Relaxed structures from a DFT study of a Si dangling bond (backed by two Si and one O) near the interface of HfSiO4 on Si(001)

They can include metastable forms and reference structures, such as a clean host or a free molecule. Learned potentials proposed many of the starting structures, and made any amorphous part.

A reaction's end (H5Hf19O88Si123, net moment 1 μB), relaxed in r2SCAN:
235
Lattice="10.8885 0 0 0 10.8885 0 -1.2979 0.0441 32.6726" pbc="T T T"
O 9.251 1.431 0.135
O 1.214 3.94 0.056
O 3.599 6.818 0.068
Si 0.258 5.226 0.448
Si 4.833 5.775 0.431
Si 5.635 10.248 0.436
Si 8.11 2.503 0.628
Si 7.441 8.652 0.611
Si 10.356 0.35 0.682
Si 2.289 2.887 0.738
Si 2.557 7.928 0.718
Si 9.336 4.183 1.724
Si 6.488 1.238 1.758
Si 6.461 6.875 1.783
Si 3.851 9.532 1.844
Si 3.853 4.151 1.895
Si 9.197 9.569 1.872
Si 1.05 1.415 2.034
Si 1.112 6.727 2.053
Si 5.199 2.686 3.142
Si 7.897 5.49 3.079
Si 10.566 8.173 3.213
Si 2.475 10.887 3.219
Si 7.863 0.024 3.27
Si 10.588 2.846 3.28
Si 5.133 8.151 3.269
Si 2.514 5.428 3.377
Si 6.572 4.086 4.487
Si 3.815 1.385 4.567
Si 9.233 1.423 4.59
Si 9.2 6.817 4.556
Si 1.09 9.525 4.558
Si 6.508 9.53 4.611
Si 1.089 4.101 4.676
Si 3.832 6.827 4.686
Si 5.153 0.022 5.949
Si 10.622 0.031 5.906
Si 7.887 2.768 5.943
Si 5.227 5.427 5.931
Si 2.452 2.708 5.973
Si 10.584 5.488 5.951
Si 2.433 8.197 5.975
Si 7.871 8.165 5.955
Si 1.082 1.354 7.327
Si 6.528 1.388 7.287
Si 3.832 4.092 7.288
Si 9.249 4.111 7.324
Si 1.063 6.835 7.309
Si 6.539 6.794 7.338
Si 9.259 9.55 7.267
Si 3.797 9.559 7.334
Si 7.894 0.013 8.627
Si 2.451 5.463 8.627
Si 2.438 0.014 8.708
Si -0.277 2.736 8.676
Si 5.181 2.741 8.653
Si 7.901 5.451 8.711
Si -0.285 8.2 8.653
Si 5.162 8.174 8.678
Si 3.833 1.399 10.02
Si 9.225 1.364 10.017
Si 1.116 4.109 10.011
Si 3.78 6.812 10.03
Si 9.266 6.845 10.033
Si 1.064 9.526 10.047
Si 6.554 9.543 10.017
Si 6.523 4.075 10.053
Si 5.196 0.033 11.362
Si 7.861 2.686 11.415
Si 2.505 2.779 11.376
Si -0.243 5.483 11.361
Si 5.147 5.454 11.383
Si 2.42 8.158 11.412
Si 7.902 8.187 11.404
Si -0.313 10.891 11.375
Si 1.115 1.378 12.623
Si 9.264 4.104 12.654
Si 6.517 6.809 12.73
Si 3.836 9.559 12.69
Si 6.492 1.338 12.839
Si 3.841 4.122 12.822
Si 1.077 6.801 12.818
Si 9.237 9.549 12.799
Si -0.203 2.763 13.93
Si 2.455 0.038 13.991
Si 7.866 5.388 14.028
Si 5.139 8.181 14.049
Si 5.162 2.736 14.228
Si 2.485 5.485 14.199
Si -0.312 8.168 14.163
Si 7.857 10.858 14.204
Si 9.336 1.449 15.273
Si 1.081 4.046 15.419
Si 9.086 6.814 15.42
Si 1.169 9.564 15.39
Si 3.683 1.369 15.493
Si 3.876 6.89 15.547
Si 6.615 4.062 15.561
Si 6.866 9.737 16.108
Si -0.106 0.197 16.593
Si -0.489 5.306 16.576
Si 5.616 5.849 16.702
Si 8.376 2.962 16.783
Si 2.758 8.552 16.826
Si 2.035 2.448 16.889
Si 7.315 7.492 16.899
Si 4.919 10.829 16.864
O 9.379 4.198 17.237
H 7.776 10.332 17.161
O 0.919 1.279 17.353
O 3.859 9.668 17.541
H 10.046 10.33 17.631
O 0.313 6.198 17.669
O 5.284 0.918 18.137
O 8.211 2.056 18.099
H 5.219 5.484 18.085
O 2.08 8.22 18.28
O 2.381 2.981 18.378
O 7.634 7.448 18.511
Hf 0.571 7.185 19.307
Si 4.747 1.034 19.646
O 3.12 0.661 19.667
O -0.326 0.468 19.84
O 9.894 8.576 19.772
Hf 3.184 9.431 19.896
Hf 8.825 1.737 19.959
Hf 1.504 2.119 19.997
O 9.816 5.897 20.023
O 4.147 7.75 20.101
O -0.131 3.275 20.155
O 7.501 0.395 20.302
O 5.07 2.466 20.291
O 4.322 5.064 20.268
O 1.934 6.27 20.318
O 1.254 9.228 20.334
Hf 8.236 7.286 20.381
O 8.309 3.654 20.452
Si -0.246 9.857 20.506
O 5.188 10.553 20.471
Si 9.7 4.4 20.733
Si 3.501 6.389 20.741
Si 4.216 3.647 21.041
O 2.673 3.203 21.112
O 7.58 8.991 21.27
Si 6.61 10.371 21.439
O 7.035 6.228 21.675
O 1.368 0.968 21.901
O 9.319 1.673 22.111
O 3.152 9.774 22.059
O -0.638 9.916 22.07
O 9.936 4.738 22.311
O 3.593 6.589 22.323
O 9.28 7.371 22.366
O 4.872 3.912 22.533
O 5.721 9.255 22.608
Si 2.651 0.31 22.722
O 6.901 0.575 22.654
O 3.82 1.368 22.926
Si 8.004 1.676 23.125
Si 9.645 6.043 23.239
Hf 7.327 8.015 23.202
Hf -0.197 0.405 23.319
Hf 6.54 5.05 23.346
Hf 4.114 8.206 23.329
O 7.314 3.115 23.374
O 5.718 6.976 23.908
O 2.065 8.003 24.03
O 8.236 5.908 24.076
O 1.839 10.91 24.11
Hf 4.564 2.687 24.214
O 0.033 6.187 24.195
O 8.889 1.004 24.356
O 7.823 9.151 24.669
Si 1.333 6.825 24.891
O 5.667 1.303 25.023
O -0.246 10.027 24.959
O 5.614 4.389 25.184
O 2.435 5.673 25.22
O 3.965 9.221 25.169
O 3 3.118 25.339
Hf 1.735 9.439 25.728
Hf 8.852 10.329 25.8
Si 2.519 4.397 26.214
O 0.955 7.685 26.212
Si 5.903 1.098 26.587
Si 4.525 9.268 26.694
O 7.442 0.69 26.925
O 1.059 4.284 26.938
O -1.058 1.184 26.952
O 5.648 8.16 27.063
O 5.063 10.726 27.093
Hf 5.705 4.423 27.223
O 1.202 10.634 27.224
O 5.61 2.494 27.31
O 8.976 9.179 27.407
O 3.579 4.616 27.454
O 3.156 9.101 27.527
O 7.625 4.714 27.739
Si 0.206 0.783 27.821
O 1.132 2.021 28.396
Si 5.799 7.652 28.623
Hf 8.406 1.102 28.683
O 5.188 6.145 28.65
Hf 0.597 4.098 28.785
O 9.568 3.21 28.894
Si 8.471 8.895 28.907
Si 8.645 4.602 28.99
O 7.383 7.681 28.998
O 3.541 0.851 29.056
O -0.925 5.615 29.059
O -0.591 0.308 29.186
O 5.249 3.81 29.547
O 7.839 10.271 29.471
Si 2.313 1.7 29.575
O 1.619 5.72 29.643
O 4.907 8.572 29.587
Hf 3.678 5.048 29.7
Hf 3.348 9.782 29.659
O 7.171 2.079 29.788
O -1.086 8.512 29.82
O 2.408 3.312 29.896
O 1.617 8.774 29.924
O 7.722 4.557 30.334
Si 6.547 3.405 30.432
Hf 0.178 7.02 30.394
O 1.581 0.669 30.603
Hf 0.198 10.102 30.736
O 3.984 5.388 31.588
O 3.853 10.267 31.559
O -0.948 6.102 31.719
H 6.569 8.291 31.916
O 6.112 3.195 31.966
O -1.039 10.793 32.041
O 0.406 8.426 32.057
H 1.697 2.227 32.322

A reaction's end (H5Hf19O88Si123, net moment 1 μB), relaxed in r2SCAN:
235
Lattice="10.8885 0 0 0 10.8885 0 -1.2979 0.0441 32.6726" pbc="T T T"
O 9.248 1.434 0.138
O 1.208 3.942 0.062
O 3.595 6.821 0.069
Si 4.829 5.777 0.431
Si 5.63 10.25 0.44
Si 0.254 5.229 0.452
Si 8.107 2.506 0.628
Si 7.436 8.655 0.619
Si 10.353 0.351 0.684
Si 2.284 2.889 0.744
Si 2.553 7.931 0.719
Si 9.331 4.187 1.728
Si 6.484 1.243 1.761
Si 6.455 6.878 1.789
Si 3.846 9.535 1.849
Si 3.848 4.156 1.9
Si 9.193 9.574 1.878
Si 1.045 1.417 2.04
Si 1.107 6.732 2.056
Si 5.195 2.69 3.147
Si 7.891 5.494 3.085
Si 10.562 8.178 3.219
Si 2.47 10.89 3.227
Si 7.859 0.03 3.276
Si 10.583 2.85 3.286
Si 5.128 8.155 3.276
Si 2.509 5.434 3.381
Si 6.566 4.091 4.496
Si 3.81 1.39 4.574
Si 9.228 1.429 4.6
Si 9.194 6.822 4.563
Si 1.084 9.529 4.568
Si 6.503 9.537 4.618
Si 1.083 4.106 4.682
Si 3.826 6.832 4.695
Si 10.617 0.037 5.917
Si 5.22 5.432 5.941
Si 5.149 0.028 5.958
Si 2.447 2.714 5.981
Si 7.88 2.773 5.953
Si 10.579 5.493 5.959
Si 2.427 8.201 5.986
Si 7.866 8.172 5.963
Si 1.079 1.361 7.338
Si 6.52 1.396 7.301
Si 3.825 4.098 7.301
Si 9.243 4.118 7.334
Si 1.056 6.84 7.321
Si 6.533 6.802 7.347
Si 3.792 9.564 7.343
Si 9.253 9.556 7.281
Si 7.886 0.02 8.641
Si 2.444 5.469 8.641
Si 2.436 0.02 8.719
Si -0.282 2.744 8.686
Si 5.173 2.749 8.671
Si 7.895 5.46 8.721
Si -0.291 8.206 8.668
Si 5.155 8.181 8.69
Si 3.828 1.401 10.039
Si 9.22 1.373 10.027
Si 1.108 4.115 10.026
Si 3.772 6.82 10.042
Si 9.257 6.852 10.05
Si 6.545 9.551 10.033
Si 6.514 4.091 10.067
Si 1.063 9.531 10.059
Si 5.191 0.037 11.389
Si 7.856 2.701 11.422
Si 2.49 2.778 11.392
Si -0.25 5.489 11.378
Si 5.142 5.471 11.402
Si 2.42 8.172 11.43
Si 7.891 8.195 11.422
Si -0.316 10.896 11.383
Si 1.1 1.377 12.646
Si 9.252 4.112 12.672
Si 3.826 9.562 12.721
Si 3.832 4.122 12.824
Si 1.069 6.816 12.829
Si 6.495 6.833 12.756
Si 9.234 9.562 12.809
Si 6.503 1.35 12.852
Si 2.439 0.044 14.023
Si -0.234 2.746 13.955
Si 7.856 5.408 14.037
Si 5.164 8.242 14.128
Si 5.163 2.745 14.23
Si 2.47 5.48 14.195
Si -0.322 8.183 14.179
Si 7.857 10.858 14.233
Si 9.322 1.435 15.345
Si 1.062 4.048 15.417
Si 9.085 6.825 15.437
Si 1.153 9.561 15.433
Si 3.686 1.388 15.508
Si 3.86 6.868 15.54
Si 6.606 4.078 15.562
Si 6.511 9.473 15.679
Si -0.495 5.308 16.583
Si -0.08 0.219 16.653
Si 5.613 5.859 16.709
Si 8.346 2.986 16.802
Si 2.748 8.514 16.828
Si 4.904 10.784 16.825
Si 2.062 2.492 16.889
Si 7.306 7.524 16.889
O 9.366 4.209 17.25
O 0.956 1.317 17.389
O 3.85 9.639 17.528
O 0.326 6.185 17.674
H 8.541 10.153 17.817
O 5.37 0.805 18.114
O 8.148 2.098 18.124
H 5.229 5.496 18.095
O 2.098 8.181 18.292
H 7.952 10.231 18.269
O 2.418 3.032 18.374
O 7.602 7.504 18.506
Hf 0.578 7.171 19.314
O 3.149 0.652 19.605
Si 4.784 1.001 19.605
O -0.361 0.445 19.781
O 9.898 8.555 19.759
Hf 3.189 9.419 19.886
Hf 8.813 1.743 19.959
Hf 1.522 2.113 19.952
O 9.809 5.891 20.01
O -0.122 3.263 20.14
O 4.147 7.738 20.113
O 5.085 2.452 20.224
O 7.469 0.425 20.325
O 4.324 5.053 20.253
O 1.932 6.259 20.343
O 1.253 9.238 20.308
Hf 8.23 7.289 20.366
O 8.318 3.656 20.468
Si -0.254 9.851 20.475
O 5.184 10.537 20.478
Si 9.716 4.396 20.726
Si 3.505 6.372 20.748
Si 4.236 3.622 21.003
O 2.694 3.172 21.086
O 7.582 8.998 21.265
Si 6.601 10.369 21.456
O 7.032 6.231 21.662
O 1.372 0.949 21.857
O 3.151 9.76 22.044
O -0.642 9.915 22.04
O 9.322 1.664 22.101
O 9.968 4.74 22.3
O 3.613 6.562 22.331
O 9.283 7.366 22.351
O 4.896 3.879 22.496
O 5.724 9.25 22.611
Si 2.65 0.3 22.695
O 6.906 0.564 22.677
O 3.821 1.355 22.906
Si 8.013 1.672 23.125
Si 9.653 6.04 23.226
Hf 7.335 8.007 23.196
Hf -0.194 0.394 23.297
Hf 6.541 5.042 23.33
Hf 4.118 8.194 23.325
O 7.332 3.114 23.37
O 5.728 6.971 23.906
O 2.069 7.998 24.017
O 8.24 5.898 24.055
O 1.836 10.91 24.084
Hf 4.556 2.681 24.193
O 0.03 6.194 24.195
O 8.906 1.001 24.35
O 7.834 9.144 24.661
Si 1.336 6.825 24.885
O -0.241 10.018 24.94
O 5.658 1.308 25.016
O 5.609 4.382 25.165
O 2.435 5.671 25.213
O 3.963 9.216 25.164
O 2.996 3.116 25.323
Hf 1.738 9.441 25.714
Hf 8.861 10.324 25.792
Si 2.519 4.392 26.206
O 0.963 7.689 26.204
Si 5.904 1.099 26.577
Si 4.522 9.27 26.69
O 7.442 0.684 26.91
O -1.059 1.183 26.946
O 1.06 4.282 26.932
O 5.647 8.163 27.059
O 5.06 10.729 27.084
Hf 5.705 4.422 27.209
O 1.203 10.642 27.204
O 5.621 2.494 27.306
O 3.581 4.609 27.443
O 8.982 9.175 27.4
O 3.155 9.104 27.525
O 7.623 4.717 27.731
Si 0.207 0.783 27.814
O 1.13 2.02 28.394
O 5.186 6.144 28.641
Si 5.799 7.651 28.617
Hf 8.405 1.1 28.672
Hf 0.597 4.099 28.779
O 9.567 3.21 28.883
Si 8.473 8.893 28.899
Si 8.644 4.603 28.981
O 7.384 7.68 28.99
O 3.536 0.848 29.058
O -0.925 5.615 29.055
O -0.59 0.303 29.178
O 5.249 3.809 29.544
O 7.838 10.269 29.459
Si 2.31 1.699 29.576
O 1.619 5.721 29.637
O 4.907 8.568 29.585
Hf 3.679 5.047 29.697
Hf 3.349 9.779 29.661
O 7.174 2.077 29.782
O -1.088 8.511 29.818
O 2.407 3.312 29.892
O 1.615 8.778 29.922
O 7.721 4.556 30.325
Si 6.548 3.403 30.427
Hf 0.177 7.02 30.394
O 1.574 0.675 30.607
Hf 0.194 10.104 30.736
O 3.978 5.39 31.586
O 3.85 10.264 31.561
O -0.948 6.101 31.719
H 6.564 8.294 31.923
O 6.115 3.195 31.962
O -1.044 10.794 32.041
O 0.404 8.429 32.056
H 1.693 2.229 32.328

A reaction's end (H5Hf19O88Si123, net moment 1 μB), relaxed in r2SCAN:
235
Lattice="10.8885 0 0 0 10.8885 0 -1.2979 0.0441 32.6726" pbc="T T T"
O 9.256 1.442 0.136
O 1.216 3.948 0.06
O 3.601 6.827 0.065
Si 4.834 5.783 0.429
Si 5.635 10.255 0.437
Si 0.259 5.233 0.451
Si 8.112 2.512 0.626
Si 7.443 8.662 0.616
Si 10.359 0.359 0.684
Si 2.292 2.895 0.742
Si 2.558 7.936 0.717
Si 9.337 4.192 1.727
Si 6.49 1.248 1.758
Si 6.462 6.884 1.785
Si 3.852 9.54 1.846
Si 3.856 4.162 1.897
Si 9.2 9.581 1.876
Si 1.053 1.424 2.038
Si 1.114 6.737 2.054
Si 5.203 2.697 3.144
Si 7.899 5.502 3.083
Si 2.479 0.009 3.224
Si 10.57 8.185 3.216
Si 7.867 0.037 3.273
Si 10.591 2.857 3.284
Si 5.136 8.162 3.274
Si 2.517 5.441 3.378
Si 6.575 4.098 4.493
Si 3.82 1.398 4.571
Si 9.236 1.436 4.597
Si 9.204 6.83 4.56
Si 1.093 9.537 4.565
Si 6.512 9.545 4.615
Si 1.092 4.114 4.679
Si 3.834 6.838 4.692
Si 10.626 0.044 5.914
Si 5.228 5.438 5.939
Si 5.159 0.037 5.955
Si 2.458 2.723 5.977
Si 7.891 2.781 5.95
Si 10.589 5.503 5.956
Si 2.436 8.209 5.983
Si 7.877 8.182 5.96
Si 1.089 1.369 7.331
Si 6.531 1.405 7.299
Si 3.834 4.105 7.302
Si 9.253 4.127 7.33
Si 1.065 6.849 7.319
Si 6.544 6.811 7.338
Si 3.803 9.573 7.339
Si 9.264 9.566 7.28
Si 7.897 0.031 8.641
Si 2.453 5.479 8.64
Si 2.447 0.031 8.713
Si -0.269 2.752 8.679
Si 5.186 2.757 8.671
Si 7.905 5.472 8.713
Si -0.279 8.217 8.669
Si 5.17 8.188 8.681
Si 3.84 1.406 10.037
Si 9.233 1.387 10.024
Si 1.115 4.123 10.023
Si 3.788 6.83 10.035
Si 9.264 6.862 10.045
Si 6.556 9.556 10.029
Si 6.527 4.107 10.062
Si 1.08 9.544 10.057
Si -0.302 0.021 11.377
Si 5.199 0.033 11.387
Si 7.873 2.723 11.416
Si 2.509 2.792 11.385
Si -0.248 5.498 11.372
Si 5.153 5.483 11.4
Si 2.446 8.186 11.423
Si 7.902 8.203 11.423
Si 1.117 1.395 12.633
Si 9.253 4.137 12.687
Si 3.849 9.561 12.742
Si 6.514 1.364 12.825
Si 3.849 4.134 12.826
Si 1.089 6.825 12.799
Si 6.5 6.844 12.762
Si 9.25 9.571 12.802
Si -0.208 2.775 13.939
Si 2.456 0.06 14.012
Si 7.841 5.428 14.062
Si 5.179 2.743 14.221
Si 2.478 5.498 14.185
Si -0.287 8.187 14.152
Si 5.189 8.236 14.166
Si 7.869 10.887 14.205
Si 9.347 1.458 15.305
Si 1.087 4.064 15.419
Si 9.122 6.831 15.409
Si 1.167 9.584 15.413
Si 3.696 1.4 15.505
Si 6.617 4.062 15.581
Si 3.855 6.873 15.567
Si 6.529 9.52 15.67
Si -0.059 0.258 16.63
Si -0.478 5.316 16.577
Si 8.383 2.975 16.797
Si 5.392 5.625 16.761
Si 2.742 8.538 16.834
Si 4.906 10.801 16.828
Si 2.084 2.511 16.896
Si 7.957 8.139 17.009
O 9.385 4.213 17.244
H 9.004 9.136 17.328
O 0.967 1.346 17.383
O 3.857 9.649 17.529
O 0.321 6.21 17.671
H 10.122 10.471 17.721
O 5.357 0.829 18.118
O 8.213 2.051 18.101
H 4.975 5.232 18.124
O 2.072 8.223 18.297
O 2.431 3.031 18.391
O 7.55 7.449 18.456
Hf 0.563 7.18 19.322
O 3.134 0.643 19.613
Si 4.767 1.002 19.609
O 9.87 8.56 19.774
O -0.33 0.451 19.853
Hf 3.171 9.416 19.9
Hf 8.826 1.72 19.959
Hf 1.511 2.104 19.957
O 9.79 5.884 19.992
O -0.126 3.262 20.128
O 4.129 7.734 20.113
O 5.07 2.447 20.24
O 7.498 0.377 20.294
O 4.308 5.048 20.273
O 1.918 6.253 20.334
Hf 8.193 7.258 20.34
O 1.236 9.203 20.348
O 8.311 3.637 20.447
Si -0.264 9.837 20.514
O 5.181 10.538 20.472
Si 9.704 4.387 20.709
Si 3.487 6.369 20.755
Si 4.217 3.615 21.02
O 2.677 3.164 21.102
O 7.56 8.966 21.244
Si 6.604 10.355 21.433
O 7.015 6.209 21.645
O 1.369 0.949 21.881
O 9.319 1.664 22.107
O 3.149 9.762 22.052
O -0.658 9.901 22.077
O 9.956 4.731 22.283
O 3.59 6.567 22.335
O 9.267 7.351 22.324
O 4.88 3.877 22.51
O 6.904 0.561 22.645
O 5.722 9.245 22.607
Si 2.648 0.299 22.712
O 3.822 1.351 22.919
Si 8.004 1.665 23.12
Si 9.646 6.034 23.206
Hf 7.332 7.999 23.183
Hf -0.198 0.397 23.312
Hf 6.533 5.034 23.33
Hf 4.116 8.194 23.326
O 7.318 3.105 23.367
O 5.724 6.964 23.896
O 8.236 5.893 24.041
O 2.065 8.002 24.022
O 1.837 10.904 24.101
Hf 4.558 2.675 24.204
O 0.027 6.196 24.17
O 8.889 0.993 24.35
O 7.84 9.132 24.649
Si 1.327 6.822 24.876
O 5.667 1.297 25.015
O -0.245 10.024 24.956
O 5.61 4.38 25.169
O 2.424 5.665 25.206
O 3.965 9.21 25.164
O 2.995 3.113 25.331
Hf 1.733 9.433 25.724
Hf 8.85 10.317 25.793
Si 2.515 4.393 26.205
O 0.949 7.679 26.199
Si 5.902 1.093 26.579
Si 4.522 9.264 26.691
O 7.439 0.678 26.916
O -1.062 1.177 26.946
O 1.057 4.281 26.933
O 5.649 8.161 27.061
O 5.055 10.725 27.085
Hf 5.703 4.42 27.212
O 1.201 10.632 27.218
O 5.613 2.491 27.301
O 3.579 4.615 27.441
O 8.974 9.169 27.401
O 3.153 9.095 27.523
O 7.621 4.716 27.73
Si 0.203 0.78 27.815
O 1.128 2.019 28.391
O 5.185 6.143 28.644
Si 5.798 7.65 28.62
Hf 8.403 1.099 28.674
Hf 0.595 4.098 28.78
O 9.565 3.21 28.883
Si 8.471 8.891 28.903
Si 8.643 4.603 28.981
O 7.382 7.677 28.997
O 3.537 0.848 29.054
O -0.926 5.615 29.055
O -0.593 0.305 29.181
O 5.247 3.807 29.541
O 7.837 10.268 29.463
Si 2.309 1.699 29.571
O 1.618 5.72 29.638
O 4.906 8.569 29.585
Hf 3.677 5.048 29.696
Hf 3.348 9.781 29.661
O 7.17 2.077 29.781
O -1.087 8.511 29.818
O 2.406 3.311 29.889
O 1.616 8.777 29.923
O 7.72 4.557 30.324
Si 6.546 3.404 30.425
Hf 0.178 7.021 30.394
O 1.577 0.672 30.602
Hf 0.195 10.105 30.735
O 3.982 5.393 31.584
O 3.853 10.268 31.559
O -0.948 6.105 31.718
H 6.573 8.301 31.92
O 6.115 3.199 31.961
O -1.038 10.8 32.041
O 0.405 8.431 32.056
H 1.699 2.235 32.325

A reaction's end (H5Hf19O88Si123, net moment 1 μB), relaxed in r2SCAN:
235
Lattice="10.8885 0 0 0 10.8885 0 -1.2979 0.0441 32.6726" pbc="T T T"
O 9.252 1.433 0.137
O 1.214 3.941 0.06
O 3.6 6.821 0.07
Si 4.833 5.777 0.431
Si 5.634 10.248 0.437
Si 0.259 5.227 0.451
Si 8.111 2.505 0.628
Si 7.441 8.653 0.615
Si 10.356 0.351 0.685
Si 2.289 2.887 0.742
Si 2.556 7.93 0.718
Si 9.337 4.184 1.728
Si 6.489 1.24 1.76
Si 6.461 6.876 1.786
Si 3.851 9.533 1.847
Si 3.854 4.153 1.897
Si 9.198 9.571 1.876
Si 1.05 1.415 2.038
Si 1.112 6.729 2.055
Si 5.2 2.688 3.145
Si 7.898 5.492 3.083
Si 10.567 8.175 3.217
Si 2.477 10.888 3.224
Si 7.864 0.027 3.274
Si 10.589 2.848 3.284
Si 5.134 8.153 3.274
Si 2.515 5.431 3.379
Si 6.573 4.088 4.493
Si 3.817 1.387 4.572
Si 9.235 1.425 4.597
Si 9.201 6.819 4.561
Si 1.091 9.526 4.565
Si 6.51 9.533 4.616
Si 1.091 4.103 4.68
Si 3.833 6.828 4.691
Si 10.625 0.033 5.914
Si 7.888 2.769 5.95
Si 5.228 5.429 5.938
Si 5.156 0.025 5.956
Si 2.455 2.712 5.978
Si 10.587 5.489 5.956
Si 2.434 8.198 5.982
Si 7.874 8.169 5.961
Si 1.087 1.357 7.334
Si 6.529 1.392 7.298
Si 3.834 4.094 7.298
Si 9.251 4.114 7.33
Si 1.066 6.835 7.317
Si 6.542 6.799 7.344
Si 3.8 9.56 7.339
Si 9.263 9.551 7.277
Si 7.895 0.014 8.636
Si 2.455 5.466 8.638
Si 2.444 0.016 8.715
Si -0.274 2.74 8.682
Si 5.183 2.746 8.667
Si 7.904 5.456 8.717
Si -0.28 8.201 8.665
Si 5.164 8.177 8.687
Si 3.837 1.398 10.033
Si 9.229 1.365 10.022
Si 1.117 4.113 10.02
Si 3.785 6.815 10.042
Si 9.266 6.847 10.044
Si 6.555 9.546 10.029
Si 6.524 4.089 10.064
Si 1.076 9.525 10.055
Si 5.201 0.034 11.383
Si 7.865 2.695 11.414
Si 2.501 2.777 11.383
Si -0.239 5.488 11.373
Si 5.156 5.469 11.404
Si 2.435 8.169 11.429
Si 7.901 8.187 11.418
Si -0.306 10.887 11.376
Si 1.115 1.368 12.63
Si 9.265 4.103 12.66
Si 3.848 9.556 12.72
Si 6.509 1.35 12.847
Si 3.841 4.12 12.821
Si 1.08 6.814 12.824
Si 6.514 6.826 12.764
Si 9.244 9.552 12.802
Si -0.217 2.737 13.934
Si 2.457 0.044 14.01
Si 7.872 5.387 14.037
Si 5.187 8.241 14.139
Si 5.167 2.743 14.23
Si 2.481 5.481 14.193
Si -0.312 8.176 14.177
Si 7.864 10.853 14.218
Si 9.32 1.44 15.316
Si 1.075 4.034 15.397
Si 9.102 6.796 15.438
Si 1.164 9.58 15.416
Si 3.692 1.384 15.507
Si 3.867 6.873 15.543
Si 6.605 4.075 15.567
Si 6.535 9.486 15.692
Si -0.083 0.243 16.633
Si -0.476 5.261 16.595
Si 5.623 5.868 16.715
Si 8.339 2.96 16.794
Si 2.75 8.523 16.823
Si 4.911 10.788 16.831
Si 2.069 2.493 16.888
Si 7.327 7.527 16.888
O 9.364 4.176 17.245
H -0.625 8.103 17.249
O 0.944 1.334 17.383
O 3.855 9.641 17.529
H -0.652 8.778 17.58
O 0.386 6.049 17.718
O 5.36 0.82 18.117
O 8.156 2.044 18.1
H 5.245 5.504 18.103
O 2.091 8.178 18.279
O 2.422 3.03 18.374
O 7.644 7.532 18.5
Hf 0.564 7.168 19.29
O 3.14 0.658 19.608
Si 4.774 1.01 19.608
O -0.37 0.432 19.798
Hf 8.808 1.722 19.949
O 9.893 8.542 19.852
Hf 3.186 9.426 19.889
Hf 1.517 2.119 19.955
O 9.79 5.887 20.005
O -0.128 3.263 20.138
O 4.141 7.742 20.112
O 5.076 2.46 20.229
O 7.476 0.394 20.306
O 4.302 5.06 20.251
O 1.912 6.289 20.349
O 1.255 9.254 20.298
O 8.307 3.641 20.443
Hf 8.225 7.288 20.38
Si -0.249 9.85 20.517
O 5.176 10.544 20.479
Si 9.698 4.39 20.716
Si 3.489 6.382 20.749
Si 4.224 3.631 21.006
O 2.682 3.18 21.09
O 7.571 8.991 21.28
Si 6.596 10.366 21.45
O 7.02 6.227 21.67
O 1.367 0.961 21.864
O 3.142 9.765 22.046
O 9.313 1.665 22.099
O -0.623 9.92 22.084
O 9.939 4.734 22.294
O 3.6 6.568 22.331
O 9.265 7.362 22.367
O 4.882 3.889 22.499
O 5.711 9.253 22.616
Si 2.645 0.306 22.698
O 6.896 0.572 22.661
O 3.818 1.36 22.905
Si 8.002 1.676 23.119
Si 9.639 6.031 23.23
Hf 7.322 8.01 23.207
Hf -0.194 0.421 23.317
Hf 6.531 5.045 23.334
Hf 4.108 8.197 23.328
O 7.315 3.115 23.365
O 5.714 6.974 23.912
O 2.056 8.003 24.018
O 8.23 5.889 24.068
O 1.835 10.919 24.091
Hf 4.553 2.683 24.194
O 0.026 6.181 24.188
O 8.891 1.011 24.351
O 7.824 9.151 24.668
Si 1.324 6.826 24.882
O 5.654 1.307 25.018
O -0.245 10.04 24.955
O 5.602 4.382 25.17
O 2.428 5.678 25.217
O 3.953 9.218 25.166
O 2.991 3.122 25.322
Hf 1.728 9.443 25.717
Hf 8.851 10.334 25.795
Si 2.514 4.397 26.205
O 0.945 7.692 26.2
Si 5.896 1.1 26.58
Si 4.516 9.268 26.69
O 7.436 0.691 26.916
O 1.056 4.282 26.932
O -1.062 1.186 26.95
O 5.641 8.161 27.058
O 5.057 10.726 27.085
Hf 5.7 4.422 27.211
O 1.201 10.64 27.215
O 5.609 2.494 27.308
O 3.577 4.612 27.444
O 8.976 9.184 27.403
O 3.15 9.102 27.526
O 7.62 4.715 27.732
Si 0.202 0.784 27.818
O 1.128 2.022 28.396
O 5.184 6.144 28.642
Si 5.795 7.652 28.616
Hf 8.401 1.102 28.677
Hf 0.594 4.099 28.78
O 9.564 3.211 28.887
Si 8.469 8.896 28.901
Si 8.641 4.604 28.983
O 7.38 7.682 28.989
O 3.536 0.85 29.056
O -0.928 5.616 29.054
O -0.594 0.306 29.183
O 5.245 3.809 29.547
O 7.834 10.271 29.465
Si 2.309 1.7 29.574
O 1.616 5.721 29.638
O 4.904 8.569 29.584
Hf 3.676 5.048 29.697
Hf 3.346 9.781 29.659
O 7.17 2.079 29.785
O -1.091 8.512 29.818
O 2.405 3.312 29.893
O 1.613 8.776 29.922
O 7.718 4.559 30.327
Si 6.545 3.406 30.429
Hf 0.174 7.02 30.392
O 1.576 0.671 30.603
Hf 0.194 10.103 30.735
O 3.981 5.39 31.585
O 3.851 10.265 31.56
O -0.947 6.1 31.719
H 6.57 8.292 31.919
O 6.115 3.197 31.965
O -1.04 10.793 32.042
O 0.405 8.427 32.056
H 1.696 2.225 32.325
